Relaxed surfaces of ZrPtSi (Pnma)

Miller indices refer to the conventional cell with roughly a = 6.6 Å, b = 3.9 Å, c = 7.5 Å. A slab's termination, or an adsorbate's site, needn't be the most stable one. Unless it was free, the lattice is the bulk crystal's, which may come from another functional.

A (210) slab with H added as an adsorbate (HPt16Si16Zr16), relaxed in RPBE with the first 24 atoms held:
49
Lattice="7.6485 0 0 0 10.3445 0 0 0 24.0634" pbc="T T F"
Si 2.878 2.535 6.239
Si 0.946 7.707 6.239
Zr 1.427 5.021 6.538
Zr 2.397 10.193 6.538
Pt 0.538 2.094 6.973
Pt 3.287 7.266 6.973
Pt 4.266 4.413 7.163
Pt 7.207 9.585 7.163
Si 6.683 4.001 7.379
Si 4.789 9.173 7.379
Zr 5.22 1.568 7.451
Zr 6.253 6.741 7.451
Si 0.915 0.422 8.837
Si 2.909 5.594 8.837
Zr 2.438 2.83 9.041
Zr 1.387 8.002 9.041
Pt 0.47 5.021 9.341
Pt 3.354 10.193 9.341
Pt 7.134 2.281 9.697
Pt 4.339 7.453 9.697
Zr 5.225 4.516 9.997
Zr 6.248 9.688 9.997
Si 4.731 1.752 10.183
Si 6.742 6.924 10.183
Si 0.908 3.416 11.385
Si 2.914 8.588 11.374
Zr 1.399 0.658 11.562
Zr 2.433 5.83 11.566
Pt 3.32 2.907 11.892
Pt 0.516 8.06 11.874
Pt 4.291 0.146 12.195
Pt 7.183 5.32 12.215
Zr 6.253 2.338 12.528
Zr 5.199 7.502 12.53
Si 4.751 4.76 12.739
Si 6.73 9.921 12.721
Si 2.867 1.184 14.139
Zr 1.38 3.624 14.123
Zr 2.442 8.781 14.095
Si 0.974 6.37 14.16
Pt 0.444 0.785 14.386
Pt 3.394 5.947 14.481
Pt 7.108 8.268 14.591
Pt 4.353 3.086 14.668
Zr 5.254 0.167 15.017
Zr 6.25 5.353 15.024
Si 6.706 2.658 15.321
Si 4.778 7.843 15.341
H 3.155 4.322 15.369

A (210) slab with H added as an adsorbate (HPt16Si16Zr16), relaxed in RPBE with the first 24 atoms held:
49
Lattice="7.6485 0 0 0 10.3445 0 0 0 24.0634" pbc="T T F"
Si 2.878 2.535 6.239
Si 0.946 7.707 6.239
Zr 1.427 5.021 6.538
Zr 2.397 10.193 6.538
Pt 0.538 2.094 6.973
Pt 3.287 7.266 6.973
Pt 4.266 4.413 7.163
Pt 7.207 9.585 7.163
Si 6.683 4.001 7.379
Si 4.789 9.173 7.379
Zr 5.22 1.568 7.451
Zr 6.253 6.741 7.451
Si 0.915 0.422 8.837
Si 2.909 5.594 8.837
Zr 2.438 2.83 9.041
Zr 1.387 8.002 9.041
Pt 0.47 5.021 9.341
Pt 3.354 10.193 9.341
Pt 7.134 2.281 9.697
Pt 4.339 7.453 9.697
Zr 5.225 4.516 9.997
Zr 6.248 9.688 9.997
Si 4.731 1.752 10.183
Si 6.742 6.924 10.183
Si 0.904 3.417 11.383
Si 2.919 8.585 11.376
Zr 1.384 0.645 11.561
Zr 2.429 5.828 11.567
Pt 3.302 2.889 11.869
Pt 0.52 8.061 11.872
Pt 7.184 5.327 12.22
Pt 4.258 0.143 12.285
Zr 6.257 2.343 12.514
Zr 5.213 7.506 12.52
Si 4.75 4.746 12.721
Si 6.722 9.918 12.721
Si 2.84 1.238 14.097
Zr 1.381 3.628 14.123
Zr 2.465 8.739 14.124
Si 0.969 6.343 14.18
Pt 0.451 0.77 14.369
Pt 3.391 5.908 14.402
Pt 4.361 3.059 14.607
Pt 7.139 8.258 14.592
Zr 5.282 0.128 15.035
Zr 6.226 5.307 15.024
H 3.244 10.335 15.25
Si 6.71 2.621 15.315
Si 4.815 7.773 15.324
